Relaxed structures from a DFT study of a regular Si-O bond near the interface of SiO2 on GaN(1-100)

They can include metastable forms and reference structures, such as a clean host or a free molecule. Learned potentials proposed many of the starting structures, and made any amorphous part.

A reaction's end (Ga80H6N80O70Si35), relaxed in HSE06:
271
Lattice="12.7344 0 0 0 10.3688 0 -0.7418 0.9081 25.2844" pbc="T T T"
N 10.896 4.71 0.423
Ga 10.906 2.736 0.602
N 4.575 4.839 0.636
Ga 1.393 8.053 0.603
N 1.462 10.045 0.605
Ga 1.406 2.801 0.696
N 7.715 4.614 0.703
N 1.397 4.753 0.676
Ga 10.933 7.945 0.665
Ga 7.738 8.021 0.701
N 10.851 9.898 0.664
Ga 4.595 2.881 0.809
Ga 4.552 8.057 0.803
N 4.623 10.013 0.831
Ga 7.732 2.7 0.945
N 7.699 9.99 0.91
Ga 12.521 0.245 1.504
Ga 9.339 5.367 1.548
Ga 12.484 5.431 1.475
N 12.512 2.195 1.579
Ga 2.969 5.484 1.597
N 9.342 7.316 1.63
N 12.553 7.383 1.591
Ga 9.345 0.218 1.73
Ga 2.988 0.285 1.693
N 2.984 2.235 1.688
N 9.404 2.162 1.728
Ga 6.171 5.428 1.655
N 2.919 7.426 1.67
N 6.159 7.37 1.687
Ga 6.147 0.269 1.839
N 6.114 2.208 1.836
Ga 12.512 2.826 3.419
N 2.973 4.812 3.435
N 9.35 4.777 3.42
N 12.506 4.789 3.351
Ga 12.535 8.01 3.426
N 12.53 9.975 3.378
Ga 9.372 2.825 3.523
Ga 2.969 2.856 3.506
N 6.155 4.803 3.495
Ga 2.942 8.026 3.5
Ga 6.159 8 3.524
Ga 9.351 7.973 3.468
N 9.352 9.931 3.529
N 2.967 9.984 3.499
Ga 6.151 2.853 3.609
N 6.149 9.95 3.611
Ga 1.353 5.429 4.34
Ga 10.947 5.42 4.346
Ga 10.964 0.224 4.381
Ga 1.355 0.25 4.371
N 1.358 2.207 4.38
N 7.776 2.188 4.448
N 10.963 2.182 4.41
Ga 4.549 5.442 4.4
Ga 7.77 5.422 4.391
N 1.358 7.381 4.411
N 4.54 7.388 4.421
N 7.763 7.366 4.419
N 10.959 7.37 4.386
Ga 4.54 0.247 4.457
Ga 7.77 0.228 4.454
N 4.538 2.202 4.458
Ga 1.364 2.834 6.218
Ga 10.943 2.827 6.236
N 1.365 4.79 6.19
N 4.56 4.793 6.237
N 7.763 4.783 6.231
N 10.939 4.784 6.198
Ga 1.373 8.016 6.246
Ga 10.958 8.006 6.23
N 1.37 9.972 6.21
N 10.953 9.961 6.221
Ga 4.553 2.84 6.273
Ga 7.768 2.829 6.271
Ga 4.547 8.015 6.263
Ga 7.759 8.007 6.255
N 4.546 9.966 6.271
N 7.76 9.959 6.275
N 2.951 2.193 7.145
Ga 2.952 5.429 7.135
Ga 6.166 5.423 7.148
Ga 12.519 5.423 7.144
N 9.368 7.369 7.15
N 6.163 2.192 7.161
N 9.359 2.189 7.179
N 12.521 2.188 7.153
Ga 9.359 5.417 7.15
N -0.197 7.375 7.197
N 2.953 7.381 7.195
N 6.149 7.374 7.161
Ga -0.204 10.601 7.153
Ga 2.949 10.606 7.159
Ga 6.151 10.603 7.158
Ga 9.366 10.601 7.153
Ga -0.221 2.829 8.979
Ga 2.961 2.83 8.967
Ga 6.166 2.834 8.989
Ga 9.346 2.827 9.018
N -0.219 4.786 8.987
N 2.955 4.788 8.966
N 6.171 4.787 8.987
N 9.356 4.777 8.992
Ga -0.177 8.009 9.049
Ga 2.957 8.018 9.049
Ga 6.144 8.009 8.998
Ga 9.374 8.009 8.979
N -0.201 9.958 8.983
N 2.957 9.964 8.986
N 6.145 9.959 8.978
N 9.357 9.965 8.983
N 7.766 7.35 9.846
N 1.37 2.171 9.86
N 4.567 2.178 9.864
N 7.742 2.204 9.945
N 10.937 2.193 9.936
Ga 1.372 5.446 9.903
Ga 4.558 5.432 9.869
Ga 7.771 5.398 9.929
Ga 10.931 5.404 9.946
N 10.956 7.358 9.939
Ga 1.381 10.574 9.931
Ga 4.552 10.586 9.902
Ga 7.739 10.616 9.863
Ga 10.95 10.601 9.899
N 4.55 7.383 9.969
N 1.404 7.391 10.069
Ga 1.377 2.86 11.638
Ga 7.775 8.024 11.629
Ga 4.554 2.835 11.664
N 1.364 4.822 11.712
N 4.561 4.792 11.67
N 10.955 9.942 11.711
N 4.533 9.95 11.72
N 7.722 9.969 11.658
Ga 7.716 2.823 11.807
Ga 10.944 2.837 11.775
N 7.789 4.765 11.788
N 10.908 4.785 11.8
Ga 4.575 8.015 11.832
Ga 10.963 7.994 11.76
N 1.389 9.923 11.752
Ga 1.417 8.003 12.002
N 2.951 2.216 12.517
N -0.163 2.135 12.617
N 9.34 2.133 12.63
Ga 2.986 5.4 12.649
Ga 6.148 5.365 12.64
N 6.248 7.321 12.585
N 9.324 7.408 12.623
Ga 9.329 10.569 12.569
N 6.095 2.128 12.72
Ga -0.21 5.356 12.742
Ga -0.2 10.534 12.684
Ga 6.138 10.534 12.654
Ga 2.963 10.604 12.711
Ga 9.341 5.43 12.806
N -0.231 7.311 12.886
N 3.105 7.359 13.094
H 9.366 2.397 13.615
O 2.885 4.434 14.147
Si 0.038 2.751 14.248
Si 2.896 2.851 14.159
O -0.188 4.33 14.245
O 5.986 4.396 14.167
Si 6.376 7.949 14.227
Si 9.224 8.16 14.231
O 6.105 9.52 14.171
O 9.173 9.751 14.157
H 2.887 10.266 14.193
Si 5.759 2.827 14.324
O -0.226 9.598 14.254
Si 12.16 8.058 14.489
O 9.436 5.045 14.591
O 1.51 2.294 14.784
O 4.275 2.342 14.812
O 7.831 7.569 14.845
O 5.217 7.064 14.922
Si 3.643 7.473 14.873
O 10.619 7.718 14.89
O 11.657 1.923 15.068
O 6.67 2.162 15.446
O 0.17 7.374 15.738
O 3.705 8.902 15.679
O 2.863 6.438 15.83
Si 9.333 4.729 16.163
O 7.873 4.162 16.523
Si 11.333 2.3 16.601
O 10.351 3.546 16.575
H 9.421 9.152 16.617
Si 7.232 2.737 16.843
H 8.795 8.791 16.779
O 8.188 1.519 17.227
O -0.024 2.725 17.308
O 9.587 5.887 17.262
Si 3.911 9.146 17.285
O 10.715 1.037 17.393
Si 0.111 7.57 17.357
Si 2.799 6.4 17.46
O 0.419 9.143 17.567
O 2.809 10.277 17.649
O 1.256 6.568 17.911
O 3.641 7.691 17.955
O 5.297 9.61 18.006
O 6.233 3.01 18.065
O 3.432 5.084 18.142
Si 9.342 1.147 18.246
O 11.493 7.277 18.164
Si 1.453 9.966 18.477
Si 10.114 6.574 18.62
Si 0.439 2.486 18.832
O 9.01 10.154 18.968
O 0.812 0.94 19.053
O 1.678 3.427 19.076
O 8.972 7.596 19.127
O 9.483 2.353 19.313
Si 3.101 4.045 19.35
Si 5.748 2.585 19.537
O 4.166 2.854 19.487
Si 5.635 9.866 19.599
O 1.855 8.985 19.671
O 6.061 1.037 19.807
O 12.021 2.921 19.855
O 10.424 5.649 19.937
Si 8.552 8.941 19.898
O 6.931 8.991 20.072
Si 10.62 2.433 20.463
O 4.307 9.622 20.514
O 6.455 3.408 20.746
O 3.046 4.758 20.788
Si 2.93 8.812 20.844
O 10.824 0.937 20.997
O 3.379 7.292 20.971
O 8.166 5.364 21.165
O 5.46 5.771 21.221
Si 9.767 5.122 21.33
O 9.414 9.082 21.278
O 10.111 3.548 21.505
Si 6.706 4.785 21.549
Si 3.871 5.899 21.538
O 12.057 9.025 21.775
Si 10.698 9.926 21.823
O 2.058 9.202 22.133
O 10.349 5.802 22.713
Si 0.582 9.326 22.786
O 3.482 5.783 23.117
O 0.314 10.909 23.117
O 6.724 4.684 23.172
O 10.538 10.425 23.345
O 8.217 11.048 23.839
O 2.63 0.904 23.858
O 5.43 11.077 23.897
O 8.273 6.62 23.965
Si 9.878 6.481 24.114
O 5.63 6.812 24.13
O 0.557 8.462 24.145
Si 9.746 1.041 24.306
Si 1.098 1.307 24.27
Si 6.906 5.859 24.258
O 10.091 2.603 24.379
O 0.795 2.868 24.377
Si 4.04 6.617 24.372
O 10.445 7.933 24.389
Si 4.034 1.307 24.509
O 3.481 8.095 24.524
H 7.031 8.736 24.471
Si 6.863 1.172 24.553
O 4.082 2.899 24.553
O 6.952 2.744 24.668
H 0.687 5.991 24.994

A reaction's end (Ga80H6N80O70Si35), relaxed in HSE06:
271
Lattice="12.7344 0 0 0 10.3688 0 -0.7418 0.9081 25.2844" pbc="T T T"
N 10.894 4.697 0.443
Ga 10.909 2.724 0.61
N 4.577 4.832 0.635
Ga 1.396 8.044 0.615
N 1.464 10.035 0.613
Ga 1.408 2.794 0.698
N 7.716 4.608 0.707
N 1.398 4.747 0.683
Ga 10.935 7.93 0.656
Ga 7.744 8.014 0.703
N 10.853 9.886 0.654
Ga 4.598 2.875 0.812
Ga 4.554 8.049 0.804
N 4.623 10.007 0.833
N 7.7 9.983 0.91
Ga 7.736 2.695 0.953
Ga 12.521 0.238 1.506
Ga 12.487 5.425 1.486
N 12.515 2.188 1.584
Ga 9.338 5.362 1.56
Ga 2.974 5.479 1.603
N 9.347 7.311 1.636
N 12.551 7.378 1.595
Ga 9.349 0.21 1.73
Ga 2.99 0.281 1.699
N 2.986 2.233 1.693
N 9.407 2.154 1.735
Ga 6.174 5.425 1.657
N 2.925 7.421 1.679
N 6.164 7.368 1.689
Ga 6.151 0.265 1.84
N 6.117 2.204 1.841
Ga 12.517 2.828 3.424
N 2.982 4.816 3.443
N 9.357 4.778 3.429
N 12.512 4.791 3.361
Ga 12.536 8.012 3.431
N 12.533 9.976 3.381
Ga 9.38 2.825 3.529
Ga 2.976 2.859 3.511
N 6.166 4.806 3.499
Ga 2.951 8.028 3.509
Ga 6.171 8.002 3.527
Ga 9.36 7.974 3.474
N 9.361 9.932 3.53
N 2.975 9.987 3.506
Ga 6.161 2.856 3.613
N 6.164 9.952 3.613
Ga 1.36 5.436 4.347
Ga 10.97 0.229 4.389
Ga 1.359 0.256 4.373
N 1.364 2.213 4.383
N 10.97 2.187 4.419
Ga 4.561 5.449 4.406
Ga 7.78 5.428 4.401
Ga 10.953 5.426 4.358
N 1.361 7.388 4.415
N 4.554 7.394 4.426
N 7.775 7.373 4.431
N 10.964 7.376 4.4
Ga 7.784 0.233 4.461
Ga 4.556 0.254 4.456
N 4.549 2.209 4.46
N 7.786 2.193 4.456
Ga 1.372 2.848 6.22
Ga 10.951 2.841 6.245
N 1.372 4.805 6.198
N 4.581 4.808 6.244
N 7.782 4.796 6.243
N 10.947 4.798 6.21
Ga 10.963 8.019 6.246
N 1.374 9.986 6.212
N 10.96 9.973 6.23
Ga 7.786 2.841 6.279
Ga 4.573 2.854 6.274
Ga 1.375 8.03 6.251
Ga 4.571 8.028 6.267
Ga 7.779 8.02 6.271
N 4.572 9.979 6.268
N 7.785 9.972 6.284
Ga 2.967 0.258 7.135
N 2.965 2.212 7.134
Ga 2.967 5.446 7.13
N -0.204 2.207 7.161
N 6.181 2.208 7.167
N 9.373 2.205 7.198
Ga -0.209 5.443 7.156
Ga 6.187 5.44 7.161
Ga 9.372 5.434 7.174
N -0.194 7.395 7.215
N 2.967 7.397 7.176
N 6.172 7.391 7.18
N 9.38 7.387 7.185
Ga -0.2 10.618 7.162
Ga 6.176 10.618 7.162
Ga 9.383 10.616 7.179
N 2.986 9.989 8.949
Ga 9.365 2.848 9.038
Ga -0.214 2.858 8.985
Ga 2.981 2.86 8.952
Ga 6.195 2.857 8.995
N -0.217 4.816 9
N 2.975 4.814 8.962
N 6.204 4.811 9.002
N 9.376 4.801 9.019
Ga 2.974 8.044 9.02
Ga 6.18 8.029 9.023
Ga 9.392 8.032 9.024
N -0.198 9.986 8.996
N 6.184 9.98 8.981
N 9.384 9.989 9.017
Ga -0.18 8.036 9.073
N 1.39 2.209 9.84
N 4.585 2.207 9.847
Ga 1.387 5.476 9.892
Ga 4.581 5.457 9.864
N 4.561 7.405 9.943
N 7.796 7.379 9.918
Ga 1.415 10.616 9.881
Ga 4.575 10.616 9.867
Ga 7.765 10.632 9.898
N 7.762 2.225 9.966
N 10.954 2.219 9.962
Ga 7.797 5.424 9.966
Ga 10.944 5.442 9.984
N 1.424 7.419 10.034
N 10.96 7.399 10.013
Ga 10.971 10.623 9.954
Ga 1.405 2.902 11.617
Ga 4.576 2.864 11.647
N 4.585 4.819 11.666
N 1.381 4.855 11.7
Ga 7.811 8.037 11.726
N 1.455 9.974 11.674
N 4.563 9.982 11.668
N 7.758 9.985 11.698
Ga 7.741 2.851 11.828
Ga 10.96 2.877 11.796
N 7.823 4.798 11.834
N 10.925 4.83 11.842
Ga 4.574 8.052 11.789
N 10.995 9.983 11.797
Ga 10.96 8.028 11.868
Ga 1.456 8.055 11.937
N 2.973 2.26 12.499
N -0.127 2.188 12.605
Ga 3.001 5.436 12.621
N 6.213 7.341 12.573
Ga 6.142 10.557 12.642
N 6.107 2.152 12.708
N 9.362 2.16 12.662
Ga 6.158 5.386 12.656
Ga -0.086 10.601 12.655
Ga 3.006 10.643 12.67
Ga 9.347 10.586 12.653
Ga -0.171 5.401 12.757
N 9.347 7.447 12.838
Ga 9.369 5.467 12.887
N -0.149 7.357 12.859
N 3.073 7.406 13.03
H 9.384 2.445 13.641
Si 2.921 2.893 14.139
O 2.924 4.479 14.128
H 10.977 8.737 14.14
O 5.949 9.54 14.145
Si 0.072 2.786 14.24
O 6.042 4.402 14.184
Si 6.218 7.971 14.21
O 0.38 9.689 14.198
H 3.023 10.329 14.151
Si 5.776 2.837 14.316
O -0.161 4.363 14.256
O 9.033 9.816 14.25
Si -0.393 8.299 14.361
Si 9.067 8.23 14.474
O 9.554 5.072 14.675
O 1.542 2.339 14.775
O 4.288 2.383 14.809
Si 3.515 7.52 14.816
O 5.065 7.055 14.877
O 7.616 7.591 14.878
O 11.692 1.927 15.048
O 6.664 2.104 15.416
O 2.652 6.515 15.738
O -0.157 7.466 15.711
O 3.606 8.928 15.655
O 9.921 7.887 15.791
Si 9.416 4.64 16.212
H 9.543 7.206 16.36
O 7.974 4.012 16.472
Si 11.417 2.24 16.606
O 10.494 3.537 16.663
Si 7.271 2.624 16.809
O 8.198 1.372 17.156
O 0.094 2.579 17.294
Si -0.076 7.627 17.336
Si 3.811 9.132 17.264
O 10.752 0.986 17.365
O 9.547 5.79 17.365
Si 2.622 6.415 17.37
O 0.303 9.175 17.588
O 2.716 10.256 17.664
O 1.079 6.593 17.808
O 3.515 7.661 17.894
O 6.318 2.969 18.046
O 3.226 5.075 18.037
O 5.206 9.574 17.986
Si 9.352 1.003 18.178
O 11.374 7.303 18.241
Si 1.379 9.932 18.514
Si 10.067 6.503 18.731
O 9.065 9.946 18.802
Si 0.427 2.428 18.865
O 0.792 0.895 19.176
O 1.616 3.399 19.212
O 8.86 7.449 19.226
O 9.392 2.17 19.304
O 4.155 2.901 19.325
Si 3.049 4.06 19.296
Si 5.721 2.589 19.487
Si 5.569 9.862 19.566
O 11.904 2.894 19.74
O 1.798 8.904 19.663
O 5.98 1.035 19.773
Si 8.509 8.883 19.865
O 10.444 5.579 20.014
O 6.894 9.018 20.026
Si 10.559 2.343 20.415
O 4.247 9.622 20.49
O 6.38 3.404 20.731
O 3.106 4.767 20.735
Si 2.886 8.793 20.836
O 10.864 0.869 20.955
O 3.379 7.292 20.98
O 8.167 5.285 21.194
O 5.488 5.804 21.218
O 9.37 9.086 21.241
Si 9.758 5.024 21.382
O 10.059 3.436 21.485
Si 3.895 5.903 21.526
Si 6.683 4.761 21.554
O 12.024 8.973 21.801
Si 10.674 9.886 21.81
O 2.02 9.191 22.125
O 10.351 5.691 22.763
Si 0.553 9.3 22.8
O 3.502 5.769 23.104
O 0.292 10.883 23.137
O 6.678 4.665 23.178
O 10.507 10.415 23.319
O 8.207 11.048 23.835
O 2.623 0.889 23.857
O 5.425 11.073 23.899
O 8.273 6.578 23.951
Si 9.876 6.439 24.133
O 5.633 6.814 24.139
O 0.55 8.439 24.161
Si 9.739 1.034 24.3
Si 1.091 1.289 24.275
Si 6.896 5.841 24.26
O 10.089 2.595 24.381
O 0.79 2.852 24.38
Si 4.042 6.607 24.368
O 10.435 7.901 24.382
Si 4.026 1.298 24.511
O 3.475 8.083 24.524
H 7.056 8.722 24.473
Si 6.857 1.169 24.556
O 4.071 2.89 24.556
O 6.95 2.74 24.676
H 0.686 5.991 25.003
